Relaxed crystal structures

SrNiTeO6 (P312), relaxed in r2SCAN+U:
{"group": "P312", "cell": {"a": 5.012, "c": 5.459}, "sites": [["Sr", "1a", 0, 0, 0], ["Ni", "1d", "1/3", "2/3", 0.5], ["Te", "1f", "2/3", "1/3", 0.5], ["O", "6l", 0.0079, 0.3811, 0.6956]]}
